Relaxed structures: LuZr on amorphous Al2O3

The learned potential PET-MAD made the oxide and the electrode by melting and quenching. DFT then relaxed the atoms toward forces of 0.1 eV/Å.

A periodic stack of oxide and electrode (Al58Lu23O87Zr23), relaxed in r2SCAN:
191
Lattice="10.5 0 0 0 10.5 0 0 0 26.5248" pbc="T T T"
O 6.742 8.609 0.016
Al 8.649 8.897 0.138
O 6.098 3.498 0.276
O 8.928 4.676 0.445
Al 2.738 6.079 0.356
Al 5.638 1.843 0.596
O 3.408 4.298 0.618
O 6.153 5.962 0.606
Al 0.42 0.746 0.724
O 3.902 1.473 0.713
Al 3.531 10.216 0.99
Al 2.722 2.763 1.089
Al 7.229 4.646 1.123
O 1.07 6.117 1.146
O 1.708 10.029 1.059
Al 5.598 7.635 1.283
Al 1.097 8.053 1.286
O 9.78 8.193 1.383
O 3.914 6.828 1.631
Al 10.083 5.375 1.7
O 4.927 9.489 1.833
O 6.179 1.405 2.167
O 10.205 1.395 2.192
O 8.09 9.723 2.343
O 2.211 2.493 2.737
O 7.39 3.949 2.724
O 8.81 6.172 2.681
O 6.629 7.65 2.687
Al 8.448 7.954 2.838
O 0.156 4.275 2.881
Al 6.35 10.193 2.895
O 1.849 8.005 2.954
Al 9.101 0.482 3.322
Al 3.19 6.748 3.288
Al 0.454 2.61 3.395
Al 6.528 2.574 3.507
O 4.851 3.089 3.94
O 2.598 5.188 3.944
Al 8.016 5.13 3.97
O 7.432 0.845 4.061
Al 3.011 3.306 4.176
O 10.334 9.939 4.237
Al 6.201 7.644 4.448
O 9.717 1.853 4.538
O 4.297 7.477 4.491
Al 1.112 8.692 4.452
Al 0.727 5.067 4.644
O 8.231 7.963 4.625
O 5.986 9.469 4.56
O 6.594 5.867 4.722
O 1.24 3.293 4.922
O 9.297 4.563 5.002
O 0.59 7.079 5.071
O 7.009 3.087 5.203
O 2.449 9.567 5.375
O 3.387 2.157 5.587
Al 6.949 0.057 5.725
Al 5.169 2.649 5.729
Al 8.695 2.866 5.736
Al 10.114 0.393 5.867
Al 3.712 8.348 5.95
Al 8.785 8.14 6.282
Al 2.641 0.713 6.378
O 8.479 0.973 6.449
O 5.701 1.096 6.481
O 1.222 5.061 6.487
Al 6.248 5.596 6.489
O 0.942 1.32 6.625
O 5.062 4.139 6.744
O 2.632 7.243 6.85
O 10.007 9.333 6.771
Al 0.879 3.277 6.873
Al 0.845 6.763 6.887
O 7.371 9.118 6.916
O 9.461 6.735 7.223
O 9.545 3.424 7.253
O 4.59 8.905 7.392
Lu 3.306 5.177 7.557
Al 8.587 5.157 7.827
Lu 4.884 0.377 8.368
Zr 6.197 7.687 8.44
Lu 8.534 10.335 8.455
Lu 6.113 3.72 8.787
Lu 2.913 8.253 8.886
Lu 1.82 1.511 9.156
Lu 10.069 7.303 9.545
Zr 9.464 2.969 9.584
Zr 1.526 4.702 10.316
Zr 4.572 6.054 10.476
Zr 7.737 5.225 10.77
Zr 10.097 0.203 10.992
Lu 6.801 1.253 11.073
Zr 4.074 3.176 11.121
Zr 8.029 8.371 11.298
Zr 5.035 8.881 11.387
Zr 2.56 10.294 11.691
Lu 1.752 7.567 12.104
Zr 1.306 2.271 12.373
Zr 8.922 2.777 12.744
Zr 10.07 5.646 12.678
Lu 6.255 6.596 13.164
Lu 3.03 5.038 13.418
Zr 4.058 1.246 13.614
Zr 6.761 9.908 13.775
Lu 0.04 10.043 13.811
Zr 5.947 3.343 13.857
Zr 3.875 8.748 14.322
Zr 8.189 4.617 14.847
Lu 8.73 7.718 14.886
Zr 1.134 6.998 15.294
Lu 0.478 3.446 15.577
Zr 2.138 0.544 15.937
Lu 8.219 1.33 15.88
Zr 3.674 3.215 15.998
Lu 5.309 5.9 15.994
Zr 4.95 0.562 16.456
Lu 6.66 8.597 17.077
Zr 3.384 8.562 17.211
Lu 9.311 5.787 17.544
Lu 0.008 9.232 17.522
Lu 2.35 5.636 17.92
Lu 6.349 3.129 18.155
Al 9.378 1.55 18.652
Al 6.042 6.013 18.853
Lu 2.187 2.475 19.037
O 3.181 8.452 19.305
O 6.739 7.689 19.53
O 0.067 2.568 19.553
O 2.785 4.471 19.657
Al 4.889 8.144 19.727
O 0.411 9.356 19.656
O 8.795 0.222 19.833
Lu 6.635 0.179 19.856
O 5.821 2.206 19.975
O 4.734 6.349 20.192
Al 0.193 6.264 20.342
Al 1.917 8.933 20.363
O 9.36 7.409 20.74
Al 9.491 9.323 20.793
Al 3.815 5.056 20.936
O 5.106 9.365 21.026
O 1.557 7.341 21.088
Al 7.615 7.34 21.057
Al 0.26 3.09 21.232
O 1.963 2.574 21.294
O 7.791 9.037 21.604
O 0.134 4.884 21.682
O 2.402 10.024 21.721
Al 5.714 2.385 21.758
O 6.951 1.017 21.931
O 4.438 3.71 21.987
O 6.95 6.237 22.153
O 9.787 2.231 22.344
O 10.282 9.534 22.434
Al 4.183 9.862 22.443
O 4.376 1.208 22.502
O 3.194 5.758 22.505
Al 3.081 2.409 22.633
O 7.049 3.311 22.641
Al 2.216 7.168 22.682
Al 7.108 10.016 22.837
Al 1.168 0.037 22.93
Al 8.224 1.994 22.971
Al 7.056 4.966 23.269
Al 10.354 5.343 23.359
O 3.284 8.383 23.44
O 0.652 6.929 23.591
O 1.724 1.512 23.657
O 5.67 9.586 23.724
Al 4.002 4.913 23.818
O 8.218 0.351 23.906
O 8.696 5.174 24.025
Al 10.305 8.514 23.968
O 3.064 3.452 24.17
O 5.685 4.824 24.416
O 1.183 9.56 24.48
O 0.399 4.162 24.671
Al 1.553 2.808 24.829
O 8.523 2.587 24.965
O 9.081 8.284 25.103
Al 2.67 8.784 25.062
Al 9.226 4.104 25.333
O 3.705 5.893 25.354
Al 8.181 0.994 25.509
Al 5.747 9.66 25.485
O 4.003 9.633 25.866
O 6.457 0.762 25.971
Al 5.045 4.892 26.175
O 2.113 7.757 26.339
O 9.366 0.15 26.494
O 1.337 2.187 26.51

A periodic stack of oxide and electrode (Al58Lu23O87Zr23), relaxed in r2SCAN:
191
Lattice="10.5 0 0 0 10.5 0 0 0 27.1384" pbc="T T T"
O 7.283 3.582 0.047
O 6.383 10.002 0.048
Al 5.574 3.588 0.216
O 7.921 7.784 0.427
O 4.645 7.982 0.497
O 0.777 1.269 0.569
Al 1.033 3.037 0.812
Al 2.965 4.983 0.853
Al 6.089 0.873 0.994
O 0.831 9.17 1.012
Al 8.296 3.168 1.386
O 2.637 3.294 1.648
O 1.619 5.982 1.564
Al 0.57 7.426 1.632
O 10.055 3.555 1.721
O 7.711 1.444 1.751
Al 1.082 0.159 1.956
O 5.281 3.543 2.033
O 6.387 6.54 2.141
Al 4.795 7.301 2.073
Al 7.983 7.381 2.205
O 3.86 5.857 2.334
O 9.576 6.626 2.353
O 5.02 0.911 2.47
Al 3.881 2.412 2.6
O 7.917 4.394 2.622
O 2.568 0.527 2.766
Al 6.216 4.865 2.769
Al 8.437 0.299 2.902
O 7.938 9.077 2.896
O 10.211 0.305 3.034
Al 9.694 4.912 3.081
Al 2.269 6.063 3.235
O 4.716 8.534 3.336
Al 3.998 10.201 3.305
O 1.501 7.758 3.366
O 0.785 5.208 3.923
O 3.496 2.669 4.354
O 7.878 6.922 4.377
O 6.007 5.023 4.496
O 8.369 0.633 4.68
Al 8.102 8.602 4.65
O 3.06 5.491 4.811
Al 10.222 0.244 4.869
O 9.058 4.411 4.875
Al 0.91 8.321 4.958
Al 5.125 8.593 5.15
O 9.754 8.929 5.062
O 4.084 10.059 5.122
O 0.277 1.924 5.227
Al 7.627 5.427 5.226
O 1.378 10.019 5.327
Al 1.938 2.588 5.4
O 6.708 9.275 5.508
Al 4.654 5.427 5.581
Al 1.454 5.506 5.574
Al 4.506 2.432 5.904
Al 9.922 3.333 5.967
O 4.672 7.167 6.047
Al 7.32 0.452 6.207
O 6.067 1.736 6.168
O 1.419 7.152 6.164
O 1.122 3.952 6.263
Al 2.786 10.429 6.282
O 2.963 1.665 6.526
O 4.743 4.007 6.616
O 7.267 5.343 6.917
O 9.105 3.124 7.49
O 2.92 9.519 7.724
Lu 3.159 7.43 7.788
Lu 6.731 3.385 7.855
Zr 7.299 6.689 8.566
Lu 9.524 1.249 8.721
Lu 9.736 4.645 9.134
Lu 6.583 10.049 9.192
Al 4.437 4.896 9.451
Lu 2.562 10.253 9.746
Zr 10.427 7.889 9.799
Zr 2.235 3.16 10.285
Zr 1.891 5.942 10.439
Zr 5.108 7.425 10.516
Zr 7.057 4.909 10.925
Zr 7.667 1.667 11.159
Zr 4.986 2.67 11.3
Zr 7.854 8.158 11.358
Zr 10.107 10.252 11.533
Zr 10.22 2.787 11.649
Lu 5.253 10.066 12.155
Lu 2.123 8.315 12.432
Lu 4.096 5.473 12.477
Lu 9.814 5.926 12.502
Lu 2.482 1.101 12.887
Zr 1.732 4.027 13.357
Lu 6.661 6.67 13.741
Lu 7.235 3.227 13.803
Zr 10.076 8.496 14.327
Lu 10.156 1.34 14.432
Lu 7.438 10.063 14.487
Zr 4.462 8.668 14.914
Zr 2.181 6.414 15.067
Zr 4.942 1.221 15.217
Zr 4.317 4.136 15.27
Zr 2.007 9.685 15.583
Lu 10.042 4.582 15.731
Zr 2.165 2.332 16.07
Zr 8.046 7.494 16.258
Zr 7.704 1.885 16.673
Lu 7.011 4.8 16.759
Zr 9.527 10 16.888
Lu 4.481 6.826 17.609
Zr 2.36 4.659 17.724
Lu 6.181 9.79 17.691
Lu 0.466 7.165 17.753
Lu 4.939 2.703 18.247
Lu 0.117 2.353 18.386
Lu 7.846 6.768 19.372
Al 7.819 3.438 19.495
O 4.252 7.485 19.787
O 5.901 9.834 19.913
Al 2.835 6.351 20.026
O 9.306 2.593 20.093
O 2.01 4.721 20.066
O 6.296 2.39 20.15
O 1.327 7.516 20.163
O 7.798 4.941 20.599
Al 10.239 6.597 20.57
Al 6.731 0.696 20.699
O 1.276 1.965 20.7
Al 4.638 8.899 20.739
O 3.088 9.875 20.744
O 8.885 7.845 21.047
Al 1.56 9.013 21.032
O 0.207 10.14 20.973
O 3.697 2.422 21.09
Al 10.041 1.428 21.213
Al 2.188 3.46 21.199
O 8.361 0.417 21.321
Al 2.684 0.976 21.342
Al 5.351 2.84 21.745
O 5.324 4.662 21.738
Al 9.213 9.416 21.665
O 3.06 6.287 21.939
O 5.705 0.842 22.147
Al 7.15 4.767 22.234
O 0.119 6.115 22.234
O 4.945 8.299 22.395
O 7.147 2.969 22.516
Al 4.747 6.144 22.603
O 1.525 8.45 22.731
O 10.164 2.12 22.899
Al 1.667 6.692 22.949
O 2.039 0.582 22.953
O 2.109 3.488 23.008
O 6.585 6.273 23.067
O 9.639 9.611 23.39
Al 8.605 2.703 23.47
O 4.956 2.84 23.624
O 8.713 4.492 23.593
Al 6.051 1.464 23.764
Al 9.813 5.813 23.792
Al 1.37 1.974 23.907
Al 5.174 9.204 23.923
Al 0.949 9.784 23.85
Al 3.531 3.688 24.134
O 4.077 5.431 24.227
O 7.003 9.001 24.292
O 7.777 1.291 24.363
Al 7.181 7.197 24.396
O 0.961 5.979 24.485
O 4.957 0.331 24.635
Al 8.464 10.139 24.63
O 8.882 7.003 24.8
O 0.589 0.783 24.978
O 4.182 8.185 24.962
O 2.833 2.358 25.137
O 1.363 8.91 25.373
Al 4.429 6.379 25.749
O 6.18 6.898 25.8
Al 3.874 1.086 25.884
O 9.365 9.63 26.085
Al 1.211 5.972 26.229
Al 2.962 8.609 26.183
Al 9.234 7.888 26.382
O 2.771 6.766 26.453
Al 0.727 10.294 26.477
O 2.955 10.325 26.659
O 1.523 4.329 26.79
O 4.437 4.854 26.878
O 5.041 1.916 27.016
O 0.023 6.96 27.024
Al 6.28 8.302 27.004

A periodic stack of oxide and electrode (Al58Lu23O87Zr23), relaxed in r2SCAN:
191
Lattice="10.5 0 0 0 10.5 0 0 0 26.9389" pbc="T T T"
Al 3.737 1.672 0.029
O 7.934 10.023 0.037
O 4.688 3.154 0.099
Al 9.013 5.453 0.295
Al 1.815 5.888 0.35
O 5.588 7.915 0.271
O 4.978 0.286 0.445
Al 4.315 9.157 0.538
Al 6.436 3.627 0.62
O 1.158 10.035 0.647
Al 9.789 10.07 0.68
O 8.104 6.826 0.778
Al 6.677 0.363 0.909
O 0.166 5.328 0.92
O 9.863 1.327 0.974
O 7.047 2.017 1.067
O 8.236 4.065 1.072
O 1.935 7.493 1.236
Al 1.274 1.193 1.253
Al 6.512 6.782 1.351
O 5.643 5.21 1.456
O 3.016 1.742 1.82
Al 8.743 2.474 1.865
O 2.373 4.879 1.932
Al 4.067 5.125 2.336
O 3.822 9.273 2.277
O 9.447 9.346 2.252
Al 0.686 4.612 2.489
O 6.642 10.01 2.534
O 10.422 3.041 2.701
Al 2.63 7.997 2.736
O 1.046 0.557 2.973
O 3.965 6.79 3.041
O 6.745 7.447 3.022
Al 7.944 8.826 3.032
Al 3.522 2.316 3.383
Al 5.032 10.039 3.35
O 8.054 2.034 3.458
O 4.409 3.87 3.565
Al 0.022 9.735 3.689
O 4.932 1.236 3.885
Al 0.54 1.916 3.947
O 1.398 8.446 3.991
O 0.459 5.188 4.147
Al 5.338 7.262 4.126
O 2.046 2.818 4.395
Al 6.682 1.751 4.45
O 8.981 8.856 4.495
O 5.075 8.913 4.717
O 10.25 0.674 4.981
Al 5.096 4.242 5.225
O 5.327 5.958 5.21
Al 1.989 4.454 5.411
O 6.414 3.14 5.525
O 7.127 0.433 5.59
Al 9.923 5.353 5.588
O 2.458 6.206 5.629
Al 1.474 7.649 5.632
Al 8.817 0.761 6.039
O 10.289 7.069 6.087
Al 8.96 8.29 6.145
O 3.609 3.982 6.227
O 8.358 5.143 6.33
O 0.552 4.32 6.528
O 7.303 7.857 6.526
O 8.972 2.402 6.676
O 1.84 8.853 6.831
Lu 5.836 9.486 6.787
Al 7.477 3.593 7.04
O 9.306 9.814 7.056
Lu 4.106 6.101 7.213
O 6.066 4.995 7.428
Al 7.423 6.33 7.646
Al 10.325 3.092 7.752
O 1.359 2.069 7.879
Lu 0.858 10.464 7.869
Lu 3.397 2.848 8.173
Lu 0.111 6.085 8.644
Al 2.452 8.182 8.631
Lu 8.398 9.2 9.089
Zr 5.924 4.479 9.513
Zr 6.332 1.353 9.872
Zr 8.794 3.774 10.166
Zr 2.949 5.779 10.213
Lu 5.339 8.069 10.212
Zr 1.08 2.803 10.373
Zr 7.954 6.483 10.512
Lu 3.248 10.497 10.484
Zr 0.519 8.915 10.762
Zr 9.242 1.002 11.101
Lu 3.891 2.793 11.746
Zr 0.248 5.982 11.682
Lu 8.098 8.914 12.327
Zr 2.933 7.903 12.536
Zr 5.623 0.267 12.622
Zr 7.008 2.845 12.616
Zr 5.124 5.617 12.575
Zr 1.319 0.832 12.845
Zr 10.132 3.183 13.202
Lu 8.144 5.691 13.66
Lu 2.232 4.82 13.774
Lu 0.28 8.317 13.986
Zr 5.588 8.132 14.139
Zr 9.081 0.7 14.483
Zr 4.617 2.958 14.935
Lu 3.368 10.248 14.886
Zr 3.037 7.236 15.542
Zr 6.258 0.498 15.643
Zr 7.678 3.201 15.908
Zr 5.843 5.681 15.904
Lu 8.14 8.168 16.041
Lu 0.977 2.346 16.119
Lu 10.389 5.626 16.072
Zr 5.269 8.505 17.177
Lu 0.709 9.121 17.166
Lu 3.037 4.85 17.493
Lu 8.4 0.62 17.832
Lu 3.298 0.525 18.041
Lu 5.492 2.657 18.001
Al 0.368 4.441 18.785
Lu 7.784 4.953 18.865
Al 9.316 7.683 18.858
O 9.668 5.878 18.987
O 1.912 5.275 19.277
O 0.402 8.519 19.267
O 4.358 3.894 19.659
O 2.665 1.273 19.945
O 8.877 0.755 19.965
O 0.12 3.19 19.951
O 6.476 6.034 20.265
O 8.366 8.244 20.413
Al 9.26 2.405 20.625
Al 3.203 2.828 20.581
O 8.039 3.726 20.744
Al 5.057 5.135 20.776
Al 2.278 5.676 20.903
Al 1.107 8.536 20.861
O 2.779 9.06 21.02
Al 3.727 0.249 21.079
Al 8.836 9.86 21.061
O 3.868 6.396 21.239
Al 7.095 7.346 21.291
O 2.455 4.045 21.65
O 1.145 6.857 21.574
O 4.072 1.966 21.875
O 10.441 9.485 21.867
O 5.787 8.258 22.035
O 5.714 4.148 22.095
Al 3.963 8.101 22.068
Al 7.488 4.492 22.282
O 7.656 10.196 22.316
O 9.441 1.91 22.351
O 7.834 6.293 22.54
O 4.231 10.081 22.701
Al 5.226 2.655 23.028
Al 6.007 9.923 22.998
O 10.201 4.776 23.125
Al 0.685 6.214 23.185
Al 2.572 3.849 23.425
Al 8.226 1.116 23.507
O 6.402 1.398 23.517
Al 10.162 3.071 23.514
O 2.213 5.528 23.75
O 3.226 7.984 23.711
Al 0.007 9.359 23.663
O 10.127 7.535 23.776
O 1.36 2.622 23.929
Al 8.652 6.531 24.123
O 4.144 3.545 24.192
O 1.431 10.15 24.348
O 9.074 10.195 24.361
Al 3.622 9.658 24.499
O 8.902 2.485 24.69
O 5.506 9.264 24.658
Al 7.861 3.936 24.791
Al 3.057 6.612 24.933
Al 1.878 1.255 25.002
O 4.912 6.284 24.986
O 7.609 7.712 24.983
O 3.598 0.882 25.166
O 8.893 5.316 25.434
Al 5.865 7.693 25.378
Al 8.516 9.076 25.636
Al 4.668 4.477 25.698
O 6.49 4.19 25.848
O 1.486 6.971 25.8
O 3.194 8.889 26.175
O 3.165 5.269 26.307
O 10.062 8.751 26.362
O 1.88 1.916 26.631
Al 1.399 8.528 26.688
